Relaxed structures from a DFT study of a free-standing (110) film of 10 cation layers cut from rock salt (Fm-3m) AlN; bare

They can include metastable forms, forms that only their symmetry keeps from distorting, and reference structures, such as a clean host or a free molecule. Many lattices were held, and may come from another functional. Learned potentials proposed many of the starting structures, and made any amorphous part.

A film (10 Al and 10 N atoms), relaxed in r2SCAN+rVV10:
20
Lattice="2.8496 0 0 0 4.0299 0 0 0 26.7" pbc="T T F"
N 1.41 0.01 6.978
Al 1.41 2.025 7.067
Al 2.835 0.01 8.269
N 2.835 2.025 8.346
N 1.411 0.01 9.797
Al 1.411 2.025 9.822
Al 2.836 0.01 11.194
N 2.836 2.025 11.208
N 1.411 0.01 12.641
Al 1.411 2.025 12.648
Al 2.836 0.01 14.052
N 2.836 2.025 14.059
N 1.411 0.01 15.491
Al 1.411 2.025 15.506
Al 2.836 0.01 16.878
N 2.836 2.025 16.903
N 1.41 0.01 18.354
Al 1.41 2.025 18.432
Al 2.835 0.011 19.633
N 2.835 2.026 19.722
